Relaxed structures from a DFT study of these cases:
- tricarbonyl(trimethylenemethane)ruthenium adsorbed on a full inhibitor layer of benzoic acid (bound by PhCOOH + NH2* → C7H5O2* + NH3; 4.3 per nm²) on amorphous Si3N4 with 4.3 NH2 and 4.3 NH per nm²
- the reaction N-H* + Ru(tmm)(CO)3 → N-Ru(CO)3(tmm·H)* (Ru(tmm)(CO)3 = tricarbonyl(trimethylenemethane)ruthenium) at a full inhibitor layer of benzoic acid (bound by PhCOOH + NH2* → C7H5O2* + NH3; 4.3 per nm²) on amorphous Si3N4 with 4.3 NH2 and 4.3 NH per nm²
- the reaction Ru(tmm)(CO)3 → Ru(tmm)(CO)2* + CO (Ru(tmm)(CO)3 = tricarbonyl(trimethylenemethane)ruthenium) at a full inhibitor layer of benzoic acid (bound by PhCOOH + NH2* → C7H5O2* + NH3; 4.3 per nm²) on amorphous Si3N4 with 4.3 NH2 and 4.3 NH per nm²
- the reaction [C7H5O2]* + Ru(tmm)(CO)3 → [C7H5O2]Ru(tmm)(CO)2* + CO (Ru(tmm)(CO)3 = tricarbonyl(trimethylenemethane)ruthenium) at a full inhibitor layer of benzoic acid (bound by PhCOOH + NH2* → C7H5O2* + NH3; 4.3 per nm²) on amorphous Si3N4 with 4.3 NH2 and 4.3 NH per nm²
- tricarbonyl(trimethylenemethane)ruthenium adsorbed on a full inhibitor layer of benzoic acid (bound by PhCOOH + NH2* → C7H5O2* + NH3; 4.3 per nm²), less one molecule per cell, on amorphous Si3N4 with 4.3 NH2 and 4.3 NH per nm²
- the reaction [C7H5O2]* + Ru(tmm)(CO)3 → [C7H5O2]Ru(tmm)(CO)2* + CO (Ru(tmm)(CO)3 = tricarbonyl(trimethylenemethane)ruthenium) at a full inhibitor layer of benzoic acid (bound by PhCOOH + NH2* → C7H5O2* + NH3; 4.3 per nm²), less one molecule per cell, on amorphous Si3N4 with 4.3 NH2 and 4.3 NH per nm²
- the reaction N-H* + Ru(tmm)(CO)3 → N-Ru(CO)3(tmm·H)* (Ru(tmm)(CO)3 = tricarbonyl(trimethylenemethane)ruthenium) at a full inhibitor layer of benzoic acid (bound by PhCOOH + NH2* → C7H5O2* + NH3; 4.3 per nm²), less one molecule per cell, on amorphous Si3N4 with 4.3 NH2 and 4.3 NH per nm²
- the reaction Ru(tmm)(CO)3 → Ru(tmm)(CO)2* + CO (Ru(tmm)(CO)3 = tricarbonyl(trimethylenemethane)ruthenium) at a full inhibitor layer of benzoic acid (bound by PhCOOH + NH2* → C7H5O2* + NH3; 4.3 per nm²), less one molecule per cell, on amorphous Si3N4 with 4.3 NH2 and 4.3 NH per nm²

They can include metastable forms and reference structures, such as a clean host or a free molecule. Learned potentials proposed many of the starting structures, and made any amorphous part.

A slab (C35H46N42O11RuSi31), relaxed in r2SCAN+rVV10 with the first 39 atoms held:
166
Lattice="10.7284 0 0 0.5929 10.8538 0 0 0 30" pbc="T T F"
H 2.188 4.547 6
H 5.754 2.33 6.18
H 10.494 4.261 6.169
H 3.997 7.335 6.398
H 6.981 8.052 6.418
H 3.483 2.948 6.589
H 6.258 10.457 6.727
H 5.228 4.859 6.786
Si 1.007 4.577 6.898
H 1.956 8.568 7.009
H 10.335 1.802 7.178
N 3.734 6.919 7.282
Si 5.192 1.868 7.478
N 3.711 2.662 7.536
N 8.811 6.255 7.483
H 2.967 10.382 7.474
N 5.474 0.144 7.553
H 8.732 0.884 7.606
H 11.187 8.916 7.608
N 0.959 6.191 7.706
Si 7.428 7.49 7.714
N 8.138 0.096 7.828
Si 4.791 5.75 7.882
Si 2.231 7.385 7.867
N 10.335 8.554 8.019
N 1.193 3.546 8.275
Si 10.277 6.88 8.401
N 3.258 10.443 8.433
Si 10.619 2.415 8.501
N 6.178 6.616 8.522
Si 6.697 0.455 8.707
N 6.376 2.136 8.839
Si 2.889 3.427 8.774
Si 9.291 9.658 8.783
Si 8.696 4.95 8.914
N 7.897 8.588 8.904
N 9.094 3.269 8.985
N 3.942 4.813 9.137
N 2.371 7.853 9.543
Si 2.26 0.798 9.612
N 0.539 1.139 9.561
Si 3.48 9.263 9.636
Si 7.492 3.032 9.836
N 9.799 5.963 9.785
N 7.271 4.74 9.888
N 3.086 2.265 9.99
N 4.979 8.647 10.031
Si 6.64 8.916 10.039
Si 6.418 6.198 10.213
N 7.109 10.528 10.344
N 9.647 10.514 10.315
Si 3.928 5.094 10.83
N 3.406 10.564 10.808
Si 10.524 0.261 10.899
Si 1.959 7.074 11.109
N 7.047 7.579 11.081
N 5.004 6.296 11.233
N 2.296 5.343 11.271
Si 10.032 5.749 11.448
N 7.758 2.464 11.464
Si 8.43 10.32 11.512
Si 3.663 2.455 11.609
Si 4.696 7.946 11.638
N 0.955 9.682 11.632
N 4.646 3.805 11.655
N 10.514 4.102 11.783
N 11.102 7.059 11.751
N 4.744 1.26 12.167
N 3.03 7.995 12.153
N 10.474 1.363 12.261
Si 9.414 2.775 12.294
Si 1.433 4.219 12.293
Si 4.369 10.71 12.254
N 8.949 8.847 12.372
Si 6.438 1.719 12.491
N 2.209 2.689 12.541
N 8.726 6.006 12.519
Si 7.934 7.482 12.505
Si 10.632 8.568 12.451
H 4.855 4.119 12.602
N 5.275 9.288 12.604
N 7.396 0.377 12.892
Si 2.132 9.36 12.862
Si 1.27 1.385 13.182
H 8.569 5.282 13.218
N 2.936 10.837 13.315
H 5.461 9.165 13.592
H 7.83 10.681 13.725
O 6.265 2.721 13.844
O 1.276 4.874 13.84
N 9.03 3.299 13.887
O 6.953 7.515 13.871
N 0.858 8.799 13.894
O 3.468 5.162 14.269
H 9.854 3.572 14.412
H 8.455 2.713 14.473
C 2.311 5.199 14.63
H 0.929 8.118 14.638
O 0.734 1.662 14.732
H 4.691 7.468 14.875
C 5.807 2.177 14.995
O 5.472 1.014 15.081
C 7.397 7.849 15.099
H 6.985 4.64 15.183
H 10.554 6.034 15.398
O 8.567 7.776 15.414
C 4.971 8.107 15.705
C 1.52 1.847 15.817
O 2.465 2.598 15.826
H 11.151 10.564 15.874
C 1.865 5.629 15.975
C 6.321 8.348 15.983
C 5.824 3.111 16.144
C 6.499 4.331 16.101
C 0.548 6.032 16.206
H 2.947 8.467 16.321
C 3.995 8.649 16.529
H 3.804 5.309 16.808
C 0.799 10.833 16.854
C 1.077 1.061 16.991
C 2.792 5.631 17.014
C 6.683 9.101 17.101
C 6.569 5.12 17.244
H 7.12 6.052 17.227
H 4.666 1.754 17.318
C 5.193 2.7 17.321
H 7.734 9.278 17.294
C 10.899 6.457 17.473
O 9.092 2.761 17.575
H 9.882 6.795 17.635
C 4.357 9.413 17.632
H 10.519 9.235 17.861
C 5.7 9.632 17.921
C 11.177 10.089 17.972
C 1.578 1.407 18.247
H 2.246 2.258 18.324
C 2.405 6.032 18.283
H 3.586 9.834 18.266
C 5.229 3.511 18.443
C 5.932 4.713 18.41
C 1.098 6.455 18.511
C 9.191 3.091 18.663
H 5.98 10.231 18.781
H 3.124 6.024 19.093
C 0.949 10.432 19.224
H 4.709 3.21 19.346
H 5.976 5.342 19.292
C 1.21 0.67 19.362
H 0.802 6.784 19.501
O 8.622 6.558 20.073
H 0.674 9.847 20.095
C 8.898 5.454 20.216
H 1.593 0.942 20.339
H 6.828 2.227 20.46
Ru 9.312 3.616 20.511
C 0.482 3.789 20.586
H 8.819 0.822 20.744
O 1.62 3.849 20.707
C 7.267 2.946 21.139
C 9.221 1.569 21.416
H 6.622 3.754 21.462
H 10.115 1.292 21.96
C 8.334 2.53 21.993
C 8.973 3.582 22.723
H 8.368 4.403 23.088
H 9.858 3.35 23.301

A slab (C28H40N42O8Si31), relaxed in r2SCAN+rVV10 with the first 39 atoms held:
149
Lattice="10.7284 0 0 0.5929 10.8538 0 0 0 27.5" pbc="T T F"
H 2.188 4.547 6
H 5.754 2.33 6.18
H 10.494 4.261 6.169
H 3.997 7.335 6.398
H 6.981 8.052 6.417
H 3.483 2.948 6.589
H 6.258 10.457 6.727
H 5.228 4.859 6.786
Si 1.007 4.577 6.898
H 1.956 8.568 7.009
H 10.335 1.802 7.178
N 3.734 6.919 7.282
Si 5.192 1.868 7.478
N 3.711 2.662 7.536
N 8.811 6.255 7.483
H 2.967 10.382 7.474
N 5.474 0.144 7.553
H 8.732 0.884 7.605
H 11.187 8.916 7.608
N 0.959 6.191 7.706
Si 7.428 7.49 7.714
N 8.138 0.096 7.828
Si 4.791 5.75 7.882
Si 2.231 7.385 7.867
N 10.335 8.554 8.019
N 1.193 3.546 8.275
Si 10.277 6.88 8.401
N 3.258 10.443 8.433
Si 10.619 2.415 8.501
N 6.178 6.616 8.522
Si 6.697 0.455 8.707
N 6.376 2.136 8.839
Si 2.889 3.427 8.774
Si 9.291 9.658 8.783
Si 8.696 4.95 8.914
N 7.897 8.588 8.904
N 9.094 3.269 8.985
N 3.942 4.813 9.137
N 2.371 7.853 9.543
Si 2.259 0.798 9.612
N 0.538 1.138 9.562
Si 3.479 9.263 9.636
Si 7.492 3.032 9.834
N 9.802 5.96 9.785
N 7.271 4.74 9.887
N 3.084 2.265 9.99
N 4.978 8.646 10.028
Si 6.638 8.917 10.037
Si 6.419 6.198 10.212
N 7.109 10.529 10.343
N 9.647 10.512 10.316
Si 3.931 5.093 10.829
N 3.405 10.564 10.809
Si 10.524 0.261 10.901
Si 1.961 7.076 11.111
N 7.045 7.582 11.08
N 5.006 6.296 11.233
N 2.302 5.345 11.276
Si 10.036 5.75 11.448
N 7.759 2.461 11.46
Si 8.43 10.318 11.512
Si 3.665 2.455 11.608
N 4.654 3.801 11.648
Si 4.697 7.947 11.637
N 0.954 9.679 11.63
N 10.524 4.106 11.795
N 11.104 7.059 11.752
N 4.742 1.258 12.168
N 3.031 7.996 12.155
N 10.478 1.364 12.264
Si 9.417 2.776 12.289
Si 1.442 4.223 12.302
Si 4.366 10.71 12.256
N 8.947 8.844 12.377
Si 6.436 1.716 12.483
N 2.214 2.692 12.544
N 8.723 6.004 12.51
Si 7.932 7.479 12.504
Si 10.631 8.567 12.454
H 4.859 4.114 12.596
N 5.276 9.291 12.598
N 7.394 0.377 12.891
Si 2.129 9.361 12.864
Si 1.28 1.386 13.189
H 8.577 5.279 13.212
N 2.932 10.836 13.317
H 5.49 9.172 13.58
H 7.817 10.68 13.721
O 6.257 2.718 13.84
N 9.001 3.326 13.863
O 1.318 4.879 13.86
O 6.944 7.513 13.868
N 0.856 8.801 13.893
O 3.529 5.11 14.224
H 8.343 2.802 14.416
H 9.806 3.561 14.432
C 2.383 5.198 14.613
O 0.705 1.744 14.714
H 0.918 8.143 14.657
H 4.667 7.573 14.895
C 5.834 2.163 14.999
O 5.52 0.996 15.091
C 7.397 7.781 15.109
H 7.035 4.619 15.178
O 8.551 7.608 15.438
H 10.665 6.071 15.471
C 4.989 8.213 15.71
C 1.423 2.127 15.787
O 2.617 2.309 15.763
C 2.002 5.682 15.96
C 6.352 8.357 15.988
H 9.507 1.542 16.102
C 6.587 4.296 16.109
C 5.889 3.088 16.157
C 0.7 6.107 16.24
H 2.995 8.751 16.288
C 4.052 8.859 16.503
H 3.983 5.392 16.711
C 9.935 2.015 16.977
C 0.566 2.341 16.98
C 2.983 5.73 16.95
C 6.763 9.113 17.088
H 7.307 5.973 17.237
H 4.747 1.737 17.349
C 6.733 5.055 17.265
H 7.824 9.214 17.284
C 5.298 2.668 17.351
C 0.393 6.606 17.498
C 4.466 9.638 17.576
H 10.118 6.961 17.696
C 5.82 9.752 17.877
H 8.095 2.057 18.079
C 9.153 2.293 18.089
C 1.14 2.924 18.11
H 2.193 3.177 18.084
C 2.663 6.202 18.214
H 3.729 10.157 18.18
C 5.418 3.446 18.492
C 6.148 4.632 18.453
C 1.373 6.648 18.486
H 6.143 10.361 18.714
H 3.427 6.236 18.982
C 9.726 2.892 19.206
C 0.355 3.2 19.218
H 4.947 3.128 19.415
H 6.261 5.23 19.351
H 1.13 7.032 19.47
H 9.11 3.123 20.067
H 0.797 3.673 20.087

A slab (C35H46N42O11RuSi31), relaxed in r2SCAN+rVV10 with the first 39 atoms held:
166
Lattice="10.7284 0 0 0.5929 10.8538 0 0 0 30" pbc="T T F"
H 2.188 4.547 6
H 5.754 2.33 6.18
H 10.494 4.261 6.169
H 3.997 7.335 6.398
H 6.981 8.052 6.417
H 3.483 2.948 6.589
H 6.258 10.457 6.727
H 5.228 4.859 6.786
Si 1.007 4.577 6.898
H 1.956 8.568 7.009
H 10.335 1.802 7.178
N 3.734 6.919 7.282
Si 5.192 1.868 7.478
N 3.711 2.662 7.536
N 8.811 6.255 7.483
H 2.967 10.382 7.474
N 5.474 0.144 7.553
H 8.732 0.884 7.606
H 11.187 8.916 7.608
N 0.959 6.191 7.706
Si 7.428 7.49 7.714
N 8.138 0.096 7.828
Si 4.791 5.75 7.882
Si 2.231 7.385 7.867
N 10.335 8.554 8.019
N 1.193 3.546 8.275
Si 10.277 6.88 8.401
N 3.258 10.443 8.433
Si 10.619 2.415 8.501
N 6.178 6.616 8.522
Si 6.697 0.455 8.707
N 6.376 2.136 8.839
Si 2.889 3.427 8.774
Si 9.291 9.658 8.783
Si 8.696 4.95 8.914
N 7.897 8.588 8.904
N 9.094 3.269 8.985
N 3.942 4.813 9.137
N 2.371 7.853 9.543
Si 2.257 0.797 9.624
N 0.536 1.157 9.598
Si 3.473 9.265 9.64
N 9.799 5.961 9.785
Si 7.481 3.034 9.856
N 7.274 4.745 9.893
N 3.105 2.255 9.979
N 4.969 8.646 10.019
Si 6.625 8.919 10.021
Si 6.413 6.198 10.208
N 7.113 10.523 10.329
N 9.666 10.509 10.314
Si 3.941 5.08 10.833
N 3.386 10.556 10.826
Si 10.511 0.303 10.949
Si 1.978 7.056 11.087
N 7.021 7.591 11.072
N 2.303 5.333 11.25
N 5.003 6.292 11.227
Si 10.036 5.755 11.449
N 7.731 2.487 11.502
Si 8.437 10.282 11.482
Si 3.686 2.449 11.597
N 4.681 3.791 11.643
Si 4.707 7.94 11.635
N 0.394 7.057 11.719
N 0.909 9.723 11.722
N 10.531 4.12 11.807
N 3.026 7.998 12.129
N 4.744 1.243 12.166
N 10.47 1.402 12.336
Si 9.397 2.817 12.332
Si 1.452 4.226 12.296
Si 4.356 10.706 12.284
Si 10.618 8.532 12.427
N 8.944 8.808 12.358
Si 6.443 1.66 12.53
N 2.222 2.694 12.502
N 8.754 6.034 12.538
Si 7.895 7.465 12.501
H 4.902 4.113 12.586
N 5.247 9.279 12.611
N 7.423 0.322 12.841
Si 2.141 9.346 12.856
Si 1.298 1.427 13.231
H 8.517 5.247 13.154
N 2.904 10.829 13.339
H 5.684 9.211 13.519
H 7.953 10.656 13.702
N 8.939 3.445 13.844
O 1.399 4.872 13.879
O 6.923 7.545 13.87
N 0.912 8.569 13.908
O 3.601 5.339 13.953
O 6.243 2.412 14.052
H 1.166 7.636 14.22
H 8.137 3.097 14.346
H 9.704 3.632 14.48
C 2.529 5.235 14.514
O 6.748 5.393 14.512
O 0.942 1.905 14.808
C 6.739 6.563 14.797
O 5.617 0.407 14.878
C 5.902 1.575 15.061
H 8.854 7.926 15.126
O 3.114 2.106 15.348
C 9.634 0.247 15.354
O 8.845 1.097 15.353
C 1.966 1.98 15.704
H 5.562 8.917 15.693
H 8.168 9.516 15.718
C 8.953 8.774 15.786
Ru 11.007 9.479 15.839
H 5.233 4.104 15.958
C 2.374 5.498 15.961
H 4.029 6.845 15.954
H 0.653 4.26 16.247
C 6.598 7.08 16.179
H 10.484 6.718 16.254
C 5.951 2.136 16.428
C 2.072 9.746 16.386
C 6.001 8.308 16.473
C 3.303 6.337 16.572
C 5.538 3.425 16.745
C 1.407 4.864 16.732
H 10.178 2.111 16.845
O 3.154 9.807 16.789
C 10.657 7.558 16.917
H 7.625 5.373 16.955
C 9.627 8.536 17.025
C 1.567 1.894 17.132
H 6.623 0.246 17.168
C 7.161 6.32 17.201
C 6.33 1.251 17.44
C 0.244 1.972 17.562
H 3.611 1.681 17.72
H 0.57 7.376 17.766
C 5.967 8.761 17.782
C 9.991 9.703 17.77
H 9.308 10.543 17.81
C 3.287 6.515 17.944
H 5.47 9.695 18.008
C 2.59 1.749 18.069
C 5.48 3.805 18.082
C 1.427 4.995 18.114
H 5.116 4.789 18.337
H 4.004 7.184 18.401
C 7.169 6.8 18.502
H 10.637 9.586 18.632
H 0.699 4.463 18.713
C 2.369 5.813 18.72
C 6.32 1.653 18.765
C 6.572 8.02 18.794
C 10.673 1.899 18.916
C 5.881 2.934 19.087
H 9.64 1.96 19.238
H 7.644 6.221 19.285
C 2.291 1.685 19.42
H 6.633 0.963 19.541
C 0.967 1.755 19.847
H 2.375 5.921 19.799
H 6.568 8.396 19.811
O 2.113 9.042 20.018
C 3.199 9.341 20.036
H 3.093 1.576 20.14
H 5.838 3.251 20.124
H 0.734 1.698 20.904

A slab (C34H46N42O10RuSi31), relaxed in r2SCAN+rVV10 with the first 39 atoms held:
164
Lattice="10.7284 0 0 0.5929 10.8538 0 0 0 30" pbc="T T F"
H 2.188 4.547 6
H 5.754 2.33 6.18
H 10.494 4.261 6.169
H 3.997 7.335 6.398
H 6.981 8.052 6.417
H 3.483 2.948 6.589
H 6.258 10.457 6.727
H 5.228 4.859 6.786
Si 1.007 4.577 6.898
H 1.956 8.568 7.009
H 10.335 1.802 7.178
N 3.734 6.919 7.282
Si 5.192 1.868 7.478
N 3.711 2.662 7.536
N 8.811 6.255 7.483
H 2.967 10.382 7.474
N 5.474 0.144 7.553
H 8.732 0.884 7.606
H 11.187 8.916 7.608
N 0.959 6.191 7.706
Si 7.428 7.49 7.714
N 8.138 0.096 7.828
Si 4.791 5.75 7.882
Si 2.231 7.385 7.867
N 10.335 8.554 8.019
N 1.193 3.546 8.275
Si 10.277 6.88 8.401
N 3.258 10.443 8.433
Si 10.619 2.415 8.501
N 6.178 6.616 8.522
Si 6.697 0.455 8.707
N 6.376 2.136 8.839
Si 2.889 3.427 8.774
Si 9.291 9.658 8.783
Si 8.696 4.95 8.914
N 7.897 8.588 8.904
N 9.094 3.269 8.985
N 3.942 4.813 9.137
N 2.371 7.853 9.543
Si 2.258 0.797 9.624
N 0.537 1.157 9.597
Si 3.474 9.265 9.639
N 9.8 5.96 9.785
Si 7.481 3.034 9.856
N 7.274 4.745 9.892
N 3.105 2.255 9.981
N 4.969 8.645 10.02
Si 6.625 8.919 10.021
Si 6.412 6.198 10.207
N 7.111 10.523 10.33
N 9.664 10.51 10.314
Si 3.942 5.08 10.833
N 3.387 10.556 10.826
Si 10.51 0.304 10.946
Si 1.978 7.057 11.086
N 7.023 7.59 11.07
N 5.003 6.292 11.227
N 2.305 5.334 11.253
Si 10.038 5.754 11.45
N 7.733 2.487 11.502
Si 8.436 10.282 11.482
Si 3.686 2.449 11.599
N 4.681 3.791 11.644
Si 4.707 7.94 11.635
N 0.394 7.057 11.717
N 0.909 9.722 11.715
N 10.535 4.121 11.814
N 3.026 7.999 12.129
N 4.744 1.243 12.17
N 10.471 1.402 12.335
Si 9.399 2.817 12.333
Si 1.456 4.229 12.302
Si 4.355 10.706 12.283
Si 10.616 8.533 12.422
N 8.942 8.807 12.357
Si 6.445 1.661 12.53
N 2.224 2.696 12.506
N 8.755 6.032 12.538
Si 7.894 7.462 12.499
H 4.906 4.115 12.586
N 5.248 9.279 12.612
N 7.426 0.323 12.842
Si 2.138 9.347 12.852
Si 1.298 1.428 13.23
H 8.518 5.246 13.155
N 2.903 10.828 13.336
H 5.688 9.21 13.517
H 7.955 10.657 13.704
N 8.942 3.441 13.847
O 1.411 4.879 13.886
O 6.917 7.535 13.866
N 0.907 8.574 13.902
O 3.61 5.366 13.961
O 6.244 2.416 14.05
H 1.16 7.641 14.217
H 8.138 3.094 14.348
H 9.706 3.628 14.483
C 2.536 5.26 14.518
O 6.746 5.383 14.51
O 0.942 1.901 14.808
C 6.731 6.554 14.793
O 5.646 0.413 14.903
C 5.912 1.588 15.068
H 8.813 7.969 15.113
O 3.114 2.085 15.349
C 9.64 0.245 15.383
O 8.857 1.102 15.379
C 1.966 1.962 15.704
H 5.585 8.927 15.672
C 8.935 8.792 15.798
H 8.162 9.55 15.762
Ru 11.002 9.465 15.844
H 5.137 4.097 15.91
H 3.933 7.003 15.933
C 2.377 5.54 15.963
H 10.447 6.702 16.182
C 6.582 7.074 16.173
H 0.741 4.2 16.272
C 5.939 2.174 16.425
C 2.074 9.718 16.366
C 6.007 8.313 16.457
C 3.25 6.448 16.559
C 5.464 3.449 16.714
C 1.461 4.85 16.748
O 3.167 9.78 16.735
H 10.187 2.161 16.855
C 10.632 7.518 16.872
H 7.576 5.353 16.964
C 9.621 8.508 17.019
C 1.567 1.858 17.131
H 6.696 0.332 17.207
C 7.126 6.308 17.202
C 6.351 1.327 17.457
C 0.248 1.97 17.566
H 3.603 1.558 17.707
H 0.555 7.308 17.705
C 5.977 8.777 17.763
C 10.016 9.65 17.789
C 3.224 6.644 17.93
H 9.344 10.497 17.864
C 5.373 3.85 18.041
H 5.504 9.727 17.976
C 2.585 1.648 18.061
C 1.486 4.987 18.129
H 4.961 4.822 18.273
H 3.882 7.376 18.377
C 7.134 6.795 18.501
H 10.67 9.5 18.641
H 0.805 4.406 18.738
C 2.369 5.88 18.72
C 6.311 1.756 18.774
C 6.562 8.03 18.782
C 10.676 1.863 18.916
C 5.805 3.019 19.067
H 9.646 1.953 19.243
H 7.593 6.211 19.29
C 2.284 1.535 19.408
H 6.653 1.099 19.566
C 0.964 1.638 19.839
H 2.376 5.999 19.798
H 6.568 8.413 19.797
H 3.081 1.364 20.122
H 5.736 3.353 20.096
H 0.729 1.546 20.893

A slab (C28H40N42O8Si31), relaxed in r2SCAN+rVV10 with the first 39 atoms held:
149
Lattice="10.7284 0 0 0.5929 10.8538 0 0 0 27.5" pbc="T T F"
H 2.188 4.547 6
H 5.754 2.33 6.18
H 10.494 4.261 6.169
H 3.997 7.335 6.398
H 6.981 8.052 6.417
H 3.483 2.948 6.589
H 6.258 10.457 6.727
H 5.228 4.859 6.786
Si 1.007 4.577 6.898
H 1.956 8.568 7.009
H 10.335 1.802 7.178
N 3.734 6.919 7.282
Si 5.192 1.868 7.478
N 3.711 2.662 7.536
N 8.811 6.255 7.483
H 2.967 10.382 7.474
N 5.474 0.144 7.553
H 8.732 0.884 7.605
H 11.187 8.916 7.608
N 0.959 6.191 7.706
Si 7.428 7.49 7.714
N 8.138 0.096 7.828
Si 4.791 5.75 7.882
Si 2.231 7.385 7.867
N 10.335 8.554 8.019
N 1.193 3.546 8.275
Si 10.277 6.88 8.401
N 3.258 10.443 8.433
Si 10.619 2.415 8.501
N 6.178 6.616 8.522
Si 6.697 0.455 8.707
N 6.376 2.136 8.839
Si 2.889 3.427 8.774
Si 9.291 9.658 8.783
Si 8.696 4.95 8.914
N 7.897 8.588 8.904
N 9.094 3.269 8.985
N 3.942 4.813 9.137
N 2.371 7.853 9.543
Si 2.259 0.798 9.612
N 0.538 1.138 9.561
Si 3.479 9.263 9.636
Si 7.492 3.032 9.834
N 9.802 5.961 9.785
N 7.271 4.74 9.887
N 3.084 2.265 9.991
N 4.978 8.646 10.028
Si 6.638 8.917 10.037
Si 6.418 6.198 10.212
N 7.109 10.529 10.343
N 9.647 10.512 10.316
Si 3.931 5.093 10.829
N 3.406 10.564 10.808
Si 10.525 0.26 10.9
Si 1.961 7.076 11.111
N 7.044 7.582 11.081
N 5.005 6.296 11.233
N 2.302 5.345 11.277
Si 10.036 5.75 11.449
N 7.759 2.46 11.459
Si 8.43 10.318 11.512
Si 3.665 2.455 11.608
N 4.654 3.802 11.648
Si 4.698 7.947 11.637
N 0.954 9.679 11.629
N 10.525 4.106 11.795
N 11.104 7.059 11.753
N 4.743 1.258 12.167
N 3.031 7.996 12.155
N 10.479 1.364 12.263
Si 9.418 2.776 12.289
Si 1.442 4.223 12.303
Si 4.366 10.71 12.255
N 8.947 8.844 12.376
Si 6.437 1.716 12.483
N 2.215 2.692 12.545
N 8.723 6.003 12.51
Si 7.932 7.479 12.504
Si 10.631 8.568 12.454
H 4.859 4.114 12.596
N 5.276 9.291 12.599
N 7.395 0.377 12.891
Si 2.129 9.361 12.863
Si 1.28 1.385 13.189
H 8.576 5.279 13.212
N 2.933 10.836 13.317
H 5.489 9.172 13.581
H 7.819 10.68 13.721
O 6.26 2.719 13.839
N 9.003 3.325 13.863
O 1.317 4.879 13.861
O 6.946 7.514 13.868
N 0.855 8.806 13.893
O 3.529 5.107 14.226
H 8.346 2.798 14.417
H 9.808 3.559 14.431
C 2.382 5.196 14.615
O 0.7 1.739 14.712
H 0.915 8.151 14.659
H 4.671 7.57 14.901
C 5.833 2.166 14.997
O 5.515 1 15.089
C 7.4 7.786 15.108
H 7.043 4.617 15.179
O 8.555 7.616 15.434
H 10.665 6.075 15.47
C 4.993 8.212 15.715
C 1.408 2.121 15.791
O 2.601 2.314 15.775
C 2.001 5.681 15.961
C 6.356 8.36 15.989
H 9.504 1.487 16.094
C 6.59 4.296 16.109
C 5.886 3.091 16.154
C 0.7 6.109 16.239
H 2.999 8.745 16.298
C 4.056 8.857 16.509
H 3.981 5.386 16.714
C 9.918 1.973 16.969
C 0.542 2.325 16.978
C 2.98 5.726 16.952
C 6.769 9.12 17.086
H 7.312 5.971 17.239
H 4.734 1.746 17.342
C 5.289 2.674 17.346
C 6.734 5.055 17.265
H 7.83 9.223 17.279
C 0.392 6.607 17.498
C 4.472 9.64 17.58
H 10.117 6.964 17.695
C 5.826 9.758 17.876
H 8.071 1.988 18.063
C 9.125 2.242 18.076
C 1.1 2.922 18.109
H 2.148 3.194 18.087
C 2.66 6.197 18.216
H 3.735 10.157 18.185
C 5.407 3.453 18.487
C 6.143 4.635 18.451
C 1.371 6.646 18.487
H 6.149 10.368 18.712
H 3.424 6.229 18.985
C 9.681 2.857 19.193
C 0.305 3.19 19.212
H 6.254 5.233 19.348
H 4.929 3.138 19.408
H 1.127 7.029 19.472
H 9.057 3.081 20.051
H 0.733 3.674 20.081
